Relaxed structures: PtRe on amorphous Al2O3

The learned potential PET-MAD made the oxide and the electrode by melting and quenching. DFT then relaxed the atoms toward forces of 0.1 eV/Å.

A periodic stack of oxide and electrode (Al58O87Pt41Re40), relaxed in r2SCAN:
226
Lattice="10.5 0 0 0 10.5 0 0 0 27.2192" pbc="T T T"
Al 2.172 2.537 0.137
O 7.577 8.655 0.216
Al 9.806 3.561 0.413
O 1.817 6.348 0.534
O 6.848 5.953 0.784
Al 0.164 6.632 0.767
O 4.146 4.974 0.889
O 1.022 3.523 1.013
O 8.897 2.171 1.259
O 6.097 3.293 1.268
O 9.752 5.23 1.398
O 2.61 9.753 1.374
O 6.549 0.419 1.488
Al 4.821 10.405 1.489
Al 9.837 0.652 1.586
O 3.257 2.235 1.562
Al 7.191 2.015 1.789
Al 2.882 5.87 1.772
Al 7.26 9.262 1.878
O 0.193 7.96 2.025
O 5.454 8.787 1.996
O 0.845 1.274 2.127
Al 4.375 3.588 2.114
Al 6.879 6.191 2.544
Al 1.772 8.619 2.462
O 8.899 9.899 2.49
O 3.007 7.402 2.748
Al 2.422 0.747 2.821
Al 1.448 3.179 2.752
O 7.734 7.727 2.821
O 2.718 4.518 2.881
O 4.219 0.414 3.12
Al 9.507 4.985 3.136
O 7.762 4.844 3.264
Al 4.619 7.913 3.269
Al 9.404 8.149 3.324
O 5.331 6.319 3.423
O 7.31 2.155 3.501
O 10.441 3.62 3.726
O 5.168 3.7 3.72
O 1.577 9.812 3.757
O 2.209 2.107 3.968
O 9.846 6.438 3.985
Al 6.943 3.717 4.399
O 4.72 8.877 4.738
Al 4.888 0.195 4.779
Al 4.612 5.073 4.779
O 9.691 0.936 4.931
Al 7.914 1.276 4.909
O 9.921 8.608 5.021
Al 0.39 10.089 5.114
O 6.519 0.381 5.302
Al 10.082 2.702 5.269
O 8.306 2.979 5.543
Al 2.629 2.538 5.588
O 6.231 4.924 5.593
O 3.313 4.14 5.688
O 3.808 6.49 5.727
Al 10.005 6.86 5.719
O 3.72 1.073 5.881
Al 4.551 7.982 6.241
O 1.002 2.803 6.264
O 0.958 6.185 6.384
O 1.285 10.368 6.548
Al 2.533 5.497 6.575
O 8.585 6.328 6.575
Al 6.916 5.948 6.851
O 6.043 7.542 7.094
Al 2.889 0.167 7.205
O 3.707 9.104 7.229
Pt 1.899 2.668 8.417
Pt 4.578 2.421 8.595
Pt 8.675 0.188 8.73
Pt 8.357 4.997 8.748
Pt 0.417 5.172 8.801
Pt 0.904 0.195 8.864
Pt 5.685 4.964 8.89
Pt 3.03 5.094 9.042
Pt 2.664 8.399 8.973
Pt 5.985 0.151 9.137
Re 7.149 2.632 9.126
Re 5.988 7.981 9.086
Pt 9.841 2.581 9.358
Pt 10.027 8.428 9.612
Re 3.398 0.367 10.18
Re 4.24 6.853 10.432
Re 3.145 2.961 10.649
Re 7.064 6.451 10.623
Re 7.694 9.038 10.561
Re 1.514 6.754 10.677
Re 8.078 1.22 11
Re 5.534 1.783 11.141
Re 8.165 3.909 11.128
Re 0.637 4.125 11.148
Re 9.491 6.299 11.132
Re 1.464 9.336 11.074
Pt 1.058 1.476 11.395
Re 5.09 9.449 11.352
Pt 5.465 4.463 11.721
Re 2.805 5.039 12.115
Re 3.074 8.002 12.42
Pt 9.691 10.16 12.451
Pt 5.665 7.127 12.671
Pt 3.016 0.255 12.827
Re 9.526 2.398 12.835
Pt 0.25 7.773 12.992
Re 6.9 10.407 12.962
Re 8.101 8.034 13.126
Re 6.938 2.657 13.212
Re 7.616 5.37 13.249
Re 10.198 4.917 13.308
Pt 4.115 2.807 13.357
Re 1.505 3.129 13.691
Pt 4.421 5.529 14.233
Pt 4.876 9.179 14.183
Re 0.689 0.734 14.303
Pt 1.913 6.271 14.338
Re 2.149 8.988 14.709
Pt 8.57 1.194 14.94
Re 8.496 3.875 15.126
Re 9.588 9.182 15.063
Pt 5.624 1.193 15.156
Pt 9.239 6.507 15.17
Pt 6.529 6.974 15.293
Re 5.978 3.822 15.364
Pt 2.876 1.416 15.465
Re 7.125 9.529 15.663
Pt 0.513 4.447 15.845
Pt 3.182 3.987 15.927
Re 3.554 7.392 16.137
Re 0.256 1.909 16.476
Re 0.994 7.676 16.584
Re 3.92 9.797 16.555
Re 1.313 10.122 16.966
Re 7.305 2.364 17.105
Re 7.632 5.286 17.098
Pt 8.338 7.909 17.334
Pt 8.892 0.159 17.377
Re 4.915 2.738 17.517
Pt 5.007 5.385 17.492
Pt 5.678 8.125 17.633
Pt 2.337 5.792 17.912
Pt 5.883 0.277 17.985
Pt 1.742 3.231 18.146
Pt 10.059 6.022 18.143
Pt 9.421 3.517 18.162
Re 2.834 8.464 18.294
Pt 3.204 0.968 18.451
Pt 10.463 8.755 18.773
Re 6.673 3.99 18.893
Pt 0.416 1.02 18.991
O 3.686 8.501 20.049
O 2.584 4.025 20.201
Al 5.316 9.328 20.327
Al 8.954 4.53 20.552
O 7.014 5.032 20.574
O 6.904 10.26 20.628
O 6.346 7.787 20.714
Al 1.545 2.74 20.792
Al 2.442 5.635 20.829
O 9.474 8.481 20.779
O 8.162 2.791 20.994
O 1.645 7.224 21.082
Al 7.804 8.792 21.121
O 0.026 3.689 21.169
O 0.45 1.258 21.34
Al 5.864 6.184 21.303
Al 7.14 1.356 21.418
O 4.074 6.074 21.549
Al 10.479 7.389 21.715
O 9.582 5.83 21.753
Al 3.09 8.36 21.755
O 5.594 1.809 22.022
Al 9.571 2.211 21.978
O 4.593 9.56 21.986
O 2.577 2.084 22.222
O 8.562 0.779 22.413
O 1.971 9.584 22.384
O 1.835 5.081 22.595
Al 1.495 0.716 22.657
Al 0.098 4.731 22.845
Al 4.202 2.378 22.851
O 7.704 8.672 22.89
O 6.256 6.084 23.089
Al 3.335 5.657 23.323
O 4.505 4.053 23.419
O 3.012 7.571 23.425
O 10.038 3.112 23.452
O 0.177 7.731 23.509
Al 5.149 10.21 23.527
Al 8.372 10.2 23.845
Al 6.672 7.64 23.877
Al 1.507 8.864 23.978
O 6.685 0.306 24.119
O 7.491 3.434 24.134
Al 6.118 4.557 24.075
O 0.774 0.203 24.214
O 4.172 1.113 24.223
O 5.249 8.585 24.326
O 9.822 5.394 24.439
Al 9.463 7.131 24.838
Al 7.237 1.806 24.893
O 8.831 1.111 25.049
Al 9.225 3.754 24.954
O 9.076 9.021 24.957
O 3.395 5.893 25.088
Al 3.864 7.697 25.188
O 7.553 6.983 25.253
O 2.48 8.883 25.553
Al 0.042 1.067 25.697
O 5.745 4.826 25.797
Al 4.5 1.694 25.913
O 6.122 2.208 26.111
O 10.446 2.859 26.05
O 3.439 3.147 26.222
Al 4.045 4.873 26.346
O 1.747 1.042 26.512
O 8.39 4.064 26.588
O 4.886 7.439 26.596
O 9.959 7.402 26.584
Al 9.129 8.997 26.682
Al 6.591 7.264 26.802
Al 2.642 10.082 26.852
O 4.291 0.27 26.99
Al 6.751 4.31 27.17
O 10.004 10.431 27.165

A periodic stack of oxide and electrode (Al58O87Pt41Re40), relaxed in r2SCAN:
226
Lattice="10.5 0 0 0 10.5 0 0 0 28.0089" pbc="T T T"
O 5.975 3.655 0.159
O 2.561 8.224 0.164
O 3.911 1.481 0.346
Al 5.685 1.891 0.288
O 3.359 4.464 0.299
O 8.883 5.027 0.283
O 6.164 6.145 0.338
Al 0.217 0.863 0.524
Al 2.83 6.318 0.479
Al 3.426 10.103 0.5
Al 2.757 2.808 0.657
Al 7.176 4.804 0.941
O 1.026 6.483 0.866
O 1.574 10.27 0.895
Al 5.674 7.787 1.1
Al 1.091 8.437 1.165
O 9.765 8.624 1.381
Al 10.046 5.709 1.451
O 4.878 9.557 1.466
O 4.113 6.909 1.678
O 6.084 1.527 1.99
O 10.086 1.601 1.984
O 2.254 2.837 2.372
O 8.885 6.551 2.482
O 0.148 4.534 2.617
O 6.624 8 2.58
O 8.027 10.137 2.626
Al 6.2 10.244 2.587
O 7.212 4.368 2.653
O 1.863 8.273 2.799
Al 8.486 8.362 2.827
Al 0.508 2.827 2.935
Al 6.398 2.844 3.175
Al 3.267 7.151 3.19
Al 9.155 0.867 3.428
O 2.57 5.563 3.401
Al 3.038 3.87 3.64
Al 8.072 5.788 3.905
O 7.733 1.976 3.982
O 4.691 3.187 3.978
Al 0.758 5.388 4.215
Al 1.01 8.787 4.244
O 10.101 9.868 4.23
O 5.837 9.84 4.255
O 10.425 1.981 4.372
O 8.171 7.767 4.531
Al 6.158 7.906 4.454
O 4.231 7.681 4.572
O 6.427 5.997 4.676
O 1.588 3.85 4.768
O 9.533 5.241 4.845
O 0.952 7.092 4.948
O 2.123 9.566 5.31
Al 7.586 2.045 5.771
Al 0.949 2.465 5.814
Al 4.51 2.676 5.813
O 2.869 1.958 5.898
Al 3.411 8.487 5.927
O 5.868 1.539 5.979
O 7.679 3.768 6.04
Al 5.872 10.21 6.024
Al 9.906 10.263 6.071
O 8.36 0.533 6.153
Al 6.473 5.081 6.244
O 6.479 8.499 6.227
Al 8.11 7.814 6.424
O 4.925 4.253 6.477
O 0.731 0.802 6.635
Al 9.201 4.802 6.584
O 9.838 8.512 6.552
O 4.2 9.919 6.573
Al 2.565 0.359 6.726
O 7.881 6.1 6.842
Al 0.757 7.364 6.757
O 10.258 3.343 6.875
O 2.417 7.779 7.21
O 0.037 5.904 7.401
Pt 4.655 3.684 8.626
Re 10.054 2.87 8.838
Re 2.674 9.2 8.939
Pt 6.368 9.739 8.901
Re 0.65 0.496 9.036
Pt 9.334 8.878 8.989
Re 8.496 0.937 9.056
Pt 3.289 1.346 9.217
Pt 2.036 3.7 9.335
Pt 7.383 3.887 9.276
Re 0.438 5.749 9.353
Pt 7.294 7.001 9.549
Re 5.997 1.663 9.665
Pt 4.707 7.777 9.799
Re 5.406 5.434 10.304
Pt 2.828 5.963 10.472
Re 1.129 7.967 10.459
Re 4.424 10.098 10.841
Re 9.503 4.522 10.922
Re 8.414 2.145 11.129
Pt 0.655 2.26 11.126
Re 7.476 9.194 11.132
Pt 4.244 3.101 11.18
Re 9.268 7.18 11.182
Re 9.872 10.21 11.191
Re 1.973 10.398 11.192
Pt 6.815 4.126 12.03
Re 6.158 1.385 12.135
Re 6.503 6.919 12.253
Re 3.087 8.02 12.285
Pt 0.864 5.971 12.466
Pt 4.286 5.429 12.725
Re 5.681 9.444 12.868
Pt 3.626 1.04 12.972
Re 0.671 8.738 13.062
Re 10.146 3.448 13.167
Pt 8.455 0.66 13.251
Re 8.633 5.638 13.338
Re 8.59 8.458 13.277
Pt 0.753 0.901 13.475
Re 5.21 3.212 13.959
Pt 2.235 3.136 14.076
Re 7.9 3.045 14.379
Pt 4.787 7.503 14.454
Re 6.445 5.455 14.575
Re 2.187 7.08 14.568
Pt 2.568 9.761 14.61
Pt 6.392 0.839 14.915
Pt 0.528 5.026 15.013
Pt 9.687 9.883 15.263
Pt 3.728 4.986 15.431
Re 9.363 7.185 15.354
Pt 7.061 8.744 15.37
Pt 3.844 1.467 15.727
Re 10.392 2.278 15.664
Re 8.668 4.643 16.074
Re 1.048 8.305 16.335
Re 5.841 3.271 16.376
Pt 4.487 9.334 16.415
Re 2.132 3.304 16.714
Re 7.244 6.581 17
Re 2.092 0.062 17.117
Re 8.049 2.325 17.215
Pt 1.927 6.005 17.199
Pt 4.675 6.79 17.213
Re 8.738 8.652 17.414
Re 10.155 0.678 17.488
Re 5.937 0.897 17.486
Pt 10.386 3.758 17.964
Pt 9.854 6.431 17.993
Re 4.093 2.491 18.178
Pt 6.292 8.843 18.258
Pt 2.511 8.368 18.444
Pt 7.848 4.613 18.618
Pt 5.185 4.696 18.662
Pt 3.982 0.034 18.982
Pt 8.175 0.247 19.044
Pt 1.662 1.79 18.963
Pt 2.41 4.319 19.133
Pt 10.474 9.15 19.104
Pt 6.581 2.384 19.517
O 0.52 1.938 20.713
O 3.348 8.07 20.664
O 6.394 6.626 20.948
Al 9.449 1.175 20.96
O 1.533 4.707 21.229
O 0.455 9.015 21.217
Al 5.931 4.79 21.314
Al 4.764 7.296 21.316
O 5.998 3.029 21.519
O 4.303 5.505 21.732
Al 2.049 8.614 21.672
O 9.46 6.884 21.769
Al 0.441 5.972 21.858
Al 0.444 3.174 22.004
Al 7.732 6.721 22.104
O 9.201 0.072 22.324
O 9.259 2.497 22.316
Al 3.015 4.374 22.338
Al 9.573 8.847 22.353
O 1.651 7.077 22.545
O 5.122 8.627 22.541
O 6.77 0.611 22.806
O 2.017 2.863 22.815
O 7.861 8.314 22.861
Al 5.696 2.038 23.012
O 10.445 4.706 23.04
O 7.023 5.306 22.95
O 2.415 9.646 23.117
Al 6.597 9.427 23.223
Al 8.329 1.391 23.41
O 4.347 3.27 23.418
O 4.289 0.79 23.723
Al 4.132 9.436 23.819
Al 2.987 1.948 23.959
O 2.901 5.211 24.005
O 10.339 8.906 24.01
O 6.988 2.721 24.117
Al 2.248 6.786 24.145
Al 1.196 9.993 24.378
Al 7.031 4.419 24.482
Al 10.243 5.026 24.694
O 3.467 7.934 24.715
O 1.5 1.162 24.852
Al 4.034 4.224 24.867
O 5.854 9.396 24.856
O 8.788 0.852 25.005
O 0.7 6.481 25.071
O 8.549 4.897 25.345
Al 10.493 8.044 25.548
O 3.032 2.973 25.603
O 5.526 4.723 25.639
O 0.231 3.838 25.932
O 1.482 8.993 25.884
Al 1.388 2.505 26.033
Al 3.116 8.21 26.458
Al 8.257 1.145 26.589
Al 5.907 9.721 26.579
O 9.317 7.874 26.722
Al 9.155 4.066 26.827
O 3.744 6.467 26.92
O 4.164 9.612 26.893
O 6.496 0.851 27.064
O 8.522 2.626 27.363
Al 4.983 5.116 27.406
O 9.343 0.105 27.631
O 1.273 2.179 27.772
O 6.879 8.778 27.829
Al 8.722 8.93 27.914

A periodic stack of oxide and electrode (Al58O87Pt41Re40), relaxed in r2SCAN:
226
Lattice="10.5 0 0 0 10.5 0 0 0 27.633" pbc="T T T"
O 9.833 7.404 0.14
Al 4.789 4.165 0.315
Al 5.397 8.647 0.304
O 5.441 10.366 0.327
O 0.022 1.699 0.682
O 7.131 8.145 0.655
Al 0.283 3.471 0.813
Al 2.077 5.475 0.903
Al 5.269 1.376 1.073
O 3.983 8.249 1.233
Al 7.522 3.608 1.277
O 10.426 9.638 1.276
O 6.997 1.857 1.516
O 1.904 3.781 1.626
O 9.283 3.966 1.614
O 1.358 6.743 1.927
Al 10.438 7.909 1.899
O 4.529 4.316 2.124
Al 0.226 0.65 2.163
Al 7.376 7.836 2.379
O 4.149 1.635 2.497
O 7.215 4.848 2.494
O 8.938 7.005 2.574
Al 3.211 3.189 2.669
O 5.8 7.119 2.814
Al 7.601 0.771 2.881
Al 4.175 7.925 2.901
O 1.711 0.79 2.97
Al 5.655 5.347 3.045
Al 9.055 5.196 3.065
O 9.342 0.993 3.239
O 7.324 9.445 3.163
Al 3.279 0.488 3.58
O 0.315 5.18 3.737
O 3.299 6.637 3.748
Al 1.459 6.592 3.781
O 0.556 8.181 3.868
O 4.002 9.378 3.958
O 6.656 1.466 4.093
O 2.786 3.639 4.329
O 8.371 4.836 4.681
O 5.466 5.306 4.787
Al 7.389 9.117 4.989
Al 9.646 1.163 5.087
O 10.307 2.831 5.074
Al 1 4.149 5.094
O 3.411 1.171 5.213
O 7.382 7.437 5.291
O 8.931 9.879 5.302
Al 0.024 9.059 5.353
Al 7.086 5.755 5.5
Al 3.827 5.987 5.475
O 1.894 5.885 5.589
O 0.665 0.248 5.672
Al 3.724 2.898 5.731
Al 6.591 1.355 5.78
Al 4.422 9.253 5.764
O 6.081 10.042 5.857
Al 8.899 3.726 5.992
O 4.482 7.52 6.106
O 8.286 1.95 6.165
O 5.385 2.476 6.427
Al 2.135 0.819 6.519
O 10.304 4.793 6.584
O 2.184 2.75 6.711
O 4 4.517 6.709
O 0.153 7.962 6.699
O 3.007 9.71 6.754
O 7.259 4.571 6.856
Al 0.721 6.309 6.957
Al 5.714 3.886 7.532
Pt 5.202 7.726 8.177
Pt 9.773 0.658 8.343
Re 2.582 3.895 8.369
Pt 7.844 9.175 8.38
Re 2.685 9.101 8.684
Re 0.299 8.826 8.908
Pt 4.634 0.737 8.986
Pt 0.046 4.153 8.966
Pt 1.903 6.337 9.092
Pt 1.899 1.136 9.16
Pt 7.883 4.661 9.369
Pt 4.894 5.11 9.592
Pt 9.484 6.755 9.639
Pt 6.329 2.677 9.862
Re 7.825 0.672 10.036
Re 6.882 6.98 10.085
Re 3.668 2.841 10.156
Re 5.949 9.374 10.291
Re 3.873 7.541 10.366
Re 10.482 0.091 10.825
Re 8.422 8.855 10.911
Re 3.393 10.004 10.938
Re 1.293 3.173 11.038
Pt 9.156 2.725 11.098
Re 1.376 8.159 11.113
Re 0.26 5.435 11.393
Re 2.889 5.416 11.575
Re 7.587 4.671 11.926
Pt 5.773 1.18 12.094
Pt 5.093 3.868 12.146
Re 5.561 6.446 12.051
Re 8.409 0.561 12.564
Pt 3.094 1.935 12.634
Pt 8.046 7.034 12.784
Pt 6.411 9.254 12.85
Pt 3.555 8.013 12.928
Re 1.761 10.132 12.871
Re 0.372 1.714 12.965
Pt 9.955 8.882 13.042
Re 1.349 6.682 13.453
Re 1.552 4.058 13.554
Re 9.646 5.002 13.589
Re 8.149 2.812 13.78
Pt 3.732 5.529 14.133
Pt 4.257 10.307 14.128
Pt 5.505 3.236 14.586
Pt 5.669 7.354 14.592
Pt 7.375 5.384 14.948
Re 9.721 0.384 14.985
Pt 6.707 0.897 15.027
Re 9.611 7.086 15.014
Pt 1.947 1.043 15.126
Pt 1.171 8.82 15.109
Pt 7.758 8.993 15.24
Re 10.254 2.876 15.262
Pt 2.874 3.454 15.73
Re 1.048 5.466 15.802
Re 3.418 7.729 15.896
Re 4.404 1.244 16.334
Re 7.647 3.159 16.364
Re 5.221 9.359 16.498
Re 9.328 5.064 16.875
Re 5.104 3.89 16.981
Pt 5.465 6.43 17.112
Re 7.955 7.119 17.063
Pt 9.722 9.125 17.131
Re 8.4 0.893 17.182
Re 2.565 9.953 17.314
Pt 0.451 1.07 17.453
Pt 2.99 5.473 17.59
Pt 1.271 7.497 17.686
Pt 0.945 3.616 17.807
Pt 6.239 2.068 18.388
Pt 3.414 2.591 18.391
Pt 7.141 4.819 18.413
Re 3.783 8 18.368
Re 9.086 2.832 18.491
Pt 6.963 9.803 18.472
Re 4.45 0.085 18.632
Pt 9.527 6.856 19.025
Pt 6.776 7.359 19.334
O 3.308 7.682 20.436
O 8.606 2.817 20.475
Al 7.06 3.717 20.55
O 1.64 4.953 20.689
O 4.725 10.422 20.722
Al 1.905 6.626 20.844
O 0.426 7.619 20.817
O 0.512 2.186 21.351
Al 8.453 6.585 21.387
Al 3.652 9.165 21.355
O 2.096 10.073 21.442
O 9.773 10.36 21.47
Al 5.82 0.963 21.629
Al 9.278 1.639 21.644
O 5.812 2.812 21.605
O 7.243 5.213 21.593
Al 0.551 9.189 21.55
Al 1.395 3.666 21.734
O 7.508 0.673 21.774
O 2.925 2.569 21.789
O 7.81 8.103 21.959
Al 1.793 1.19 22.073
Al 4.317 3.47 22.284
Al 8.3 9.694 22.302
O 4.534 5.211 22.387
O 2.098 6.706 22.697
O 9.475 6.141 22.88
Al 6.244 5.393 23.034
O 4.066 8.591 22.978
O 5.091 0.636 23.222
O 9.241 2.35 23.287
Al 3.808 6.729 23.336
O 0.404 8.78 23.285
Al 0.479 7.016 23.41
O 1.376 3.829 23.547
O 1.146 0.973 23.696
O 5.64 6.775 23.909
O 8.72 10.052 24
O 4.331 3.25 24.104
O 7.359 4.612 24.178
Al 4.48 9.717 24.411
Al 0.003 10.22 24.414
Al 8.166 3.03 24.496
Al 5.216 1.779 24.564
Al 0.323 2.553 24.567
Al 8.98 5.594 24.608
Al 2.748 4.058 24.7
O 3.294 5.778 24.886
O 6.971 1.741 25.028
O 0.078 6.422 25.046
O 6.227 9.371 25.025
O 9.525 3.919 25.232
Al 6.369 7.587 25.245
Al 7.638 0.01 25.308
O 4.115 0.762 25.45
O 3.424 8.657 25.472
O 10.095 1.227 25.608
O 8.021 7.101 25.633
O 2.058 2.849 25.798
O 0.445 9.347 25.922
Al 3.595 6.821 26.346
Al 2.08 9.112 26.517
Al 3.01 1.556 26.594
O 5.282 7.371 26.622
Al 0.42 6.54 26.729
O 8.527 9.943 26.746
O 1.981 7.342 26.993
Al 10.376 0.227 27.105
Al 8.446 8.184 27.083
O 2.046 0.237 27.216
O 0.71 4.966 27.476
O 3.578 5.391 27.54
O 4.244 2.464 27.617
O 6.466 4.091 27.615

A periodic stack of oxide and electrode (Al58O87Pt41Re40), relaxed in r2SCAN:
226
Lattice="10.5 0 0 0 10.5 0 0 0 28.4963" pbc="T T T"
Al 3.343 1.438 0.235
Al 8.857 5.467 0.312
O 4.262 2.938 0.42
O 5.286 7.741 0.366
O 4.685 0.142 0.506
O 6.969 1.803 0.477
Al 1.654 5.658 0.528
O 8.398 3.786 0.64
Al 4.044 9.002 0.631
Al 6.443 0.168 0.738
Al 9.401 9.768 0.702
O 7.756 6.609 0.859
Al 5.954 3.298 1.032
O 10.467 5.33 0.987
O 9.501 0.992 1.092
O 0.786 9.647 1.118
O 1.899 7.289 1.19
Al 0.862 0.897 1.531
Al 6.195 6.613 1.5
Al 8.475 2.349 1.659
O 5.313 5.054 1.658
O 2.538 1.507 2.075
O 2.083 4.732 2.096
O 9.029 8.886 2.149
O 3.56 9.154 2.328
O 6.385 9.977 2.443
Al 0.316 4.519 2.606
Al 3.771 5.014 2.593
O 6.9 2.782 2.663
O 10.074 2.865 2.665
Al 2.456 7.827 2.778
O 6.458 7.355 3.112
Al 7.565 8.779 3.137
O 3.728 6.657 3.269
O 0.361 0.395 3.353
Al 10.249 9.225 3.418
Al 4.796 9.989 3.395
Al 3.181 2.271 3.536
O 4.629 1.216 3.806
O 4.113 3.801 3.806
O 1.111 8.145 3.878
O 10.191 5.162 4.043
Al 0.223 1.974 4.107
Al 6.265 2.005 4.136
Al 5.102 7.248 4.312
O 1.739 2.834 4.47
O 8.771 8.847 4.467
O 4.848 8.884 4.692
O 7.333 0.806 4.757
O 5.396 5.896 5.39
O 6.091 3.106 5.519
O 9.927 1.764 5.6
Al 4.714 4.233 5.555
O 1.916 5.957 5.561
Al 1.161 7.499 5.643
Al 9.782 5.324 5.709
Al 1.873 4.235 5.852
Al 8.448 0.91 6.028
O 9.979 7.058 6.129
O 8.116 4.961 6.153
Al 8.723 8.323 6.161
O 3.383 3.78 6.502
O 1.398 8.988 6.507
Al 6.73 6.068 6.623
O 7.212 7.683 6.59
O 0.254 4.075 6.655
Al 7.213 3.561 6.83
O 9.197 9.959 6.759
O 8.276 2.254 7.259
Al 10.175 2.517 7.367
Al 0.408 10.099 7.382
O 1.032 1.285 7.553
O 6.11 4.706 7.6
Pt 1.868 9.057 9.084
Re 2.183 1.496 9.27
Pt 4.533 9.04 9.252
Pt 4.8 1.289 9.363
Pt 3.515 6.469 9.41
Pt 9.671 9.518 9.526
Pt 3.584 3.719 9.558
Pt 5.98 5.459 9.647
Pt 7.224 8.536 9.724
Pt 0.766 6.472 9.814
Pt 7.643 0.801 10.03
Pt 10.107 1.861 10.059
Pt 7.909 3.41 10.42
Pt 8.629 6.114 10.375
Re 0.001 4.242 10.974
Re 3.388 0.187 11.126
Re 5.199 7.485 11.233
Re 2.717 8.155 11.314
Pt 5.367 3.077 11.435
Re 2.383 5.155 11.431
Re 0.817 10.211 11.377
Re 1.944 2.576 11.468
Pt 5.928 10.031 11.499
Re 10.226 7.938 11.669
Pt 6.396 5.423 12.202
Pt 8.723 10.121 12.425
Pt 7.593 7.742 12.521
Re 7.388 1.927 12.74
Re 8.677 4.218 12.8
Pt 10.2 1.925 12.96
Re 4.758 1.224 13.206
Re 4.05 6.462 13.219
Re 1.592 7.074 13.24
Re 4.107 9.108 13.293
Pt 3.458 3.667 13.416
Re 0.709 4.486 13.387
Pt 2.114 0.626 13.474
Pt 9.63 6.497 13.831
Re 0.115 9.113 13.914
Re 6.038 3.564 14.026
Re 6.455 10.076 14.061
Re 7.395 5.555 14.794
Pt 8.871 0.501 15.029
Pt 5.843 7.785 15.006
Re 8.701 3.07 15.106
Pt 1.573 2.72 15.195
Pt 2.075 5.564 15.38
Pt 3.015 8.063 15.38
Pt 8.51 8.244 15.395
Pt 4.7 5.401 15.548
Pt 3.955 0.126 15.573
Re 6.253 1.523 15.687
Re 1.165 10.424 15.896
Re 4.145 2.901 16.015
Re 10.234 4.699 16.103
Re 0.604 7.767 16.503
Re 6.886 4.094 16.84
Re 6.946 9.733 16.842
Re 10.396 1.891 17.037
Pt 8.491 6.288 17.201
Re 9.537 9.732 17.303
Re 2.53 1.533 17.528
Re 7.925 1.629 17.519
Re 5.766 6.829 17.468
Re 1.851 4.039 17.625
Pt 2.982 6.681 17.824
Re 2.306 9.261 17.786
Re 4.976 1.083 18
Pt 4.562 4.586 18.171
Pt 4.86 8.943 18.513
Pt 9.027 3.86 18.553
Pt 0.34 5.995 18.568
Pt 7.635 8.118 18.983
Re 0.355 8.6 19.048
Re 6.928 5.434 19.123
Re 6.889 0.11 19.231
Re 0.767 2.616 19.258
Pt 6.452 2.796 19.336
Pt 9.581 0.465 19.503
Pt 3.539 2.6 19.64
Pt 1.927 0.249 19.858
O 8.132 5.717 20.772
Al 9.388 4.371 20.974
Al 9.27 7.073 21.02
O 0.062 8.296 21.175
O 0.029 2.874 21.415
O 3.183 3.763 21.509
O 10.45 5.649 21.699
O 8.601 0.531 21.752
Al 1.813 2.75 22.049
O 5.849 5.702 22.021
O 1.757 1.012 22.241
O 8.21 3.568 22.232
Al 9.165 2.051 22.337
Al 4.308 4.82 22.311
O 8.03 7.971 22.252
Al 0.809 8.557 22.716
Al 1.364 5.588 22.809
O 3.178 6.134 22.828
Al 8.448 9.633 22.779
Al 6.9 4.492 22.945
Al 6.632 7.066 22.89
O 2.483 9.065 22.931
Al 2.841 0.368 23.416
O 5.353 3.748 23.45
O 1.446 3.9 23.403
O 5.312 8.025 23.605
O 10.069 9.481 23.58
O 0.927 7.052 23.721
Al 3.466 7.737 23.691
O 7.233 10.069 24.01
O 9.251 1.937 24.098
O 3.238 2.07 24.065
O 7.398 5.857 24.066
O 4.056 10.202 24.503
Al 5.673 9.526 24.631
Al 4.855 2.541 24.737
Al 2.353 3.559 24.979
O 9.868 4.994 25.06
Al 7.933 1.126 25.192
O 6.257 1.651 25.192
Al 9.889 3.198 25.265
Al 10.217 9.353 25.332
O 2.066 5.312 25.389
Al 0.568 6.35 25.432
O 3.07 7.857 25.422
O 9.68 7.579 25.544
Al 8.412 6.183 25.577
O 1.012 2.628 25.8
O 1.233 10.134 25.82
O 3.948 3.524 25.927
O 8.794 10.197 25.995
Al 3.411 9.59 26.206
O 8.586 2.539 26.327
O 5.259 9.08 26.345
O 7.326 7.479 26.444
Al 2.941 6.374 26.54
Al 1.576 1.175 26.685
O 4.725 6.098 26.676
O 3.301 0.832 26.884
O 8.484 5.192 27.088
Al 5.672 7.498 27.068
Al 8.33 8.802 27.051
O 1.224 6.848 27.205
Al 7.769 3.55 27.469
Al 4.423 4.29 27.474
O 6.144 4.018 27.801
O 2.86 8.883 27.84
O 9.922 8.69 27.854
O 2.927 5.139 27.982
O 1.473 1.502 28.406
Al 1.176 8.362 28.353
O 7.651 9.665 28.442
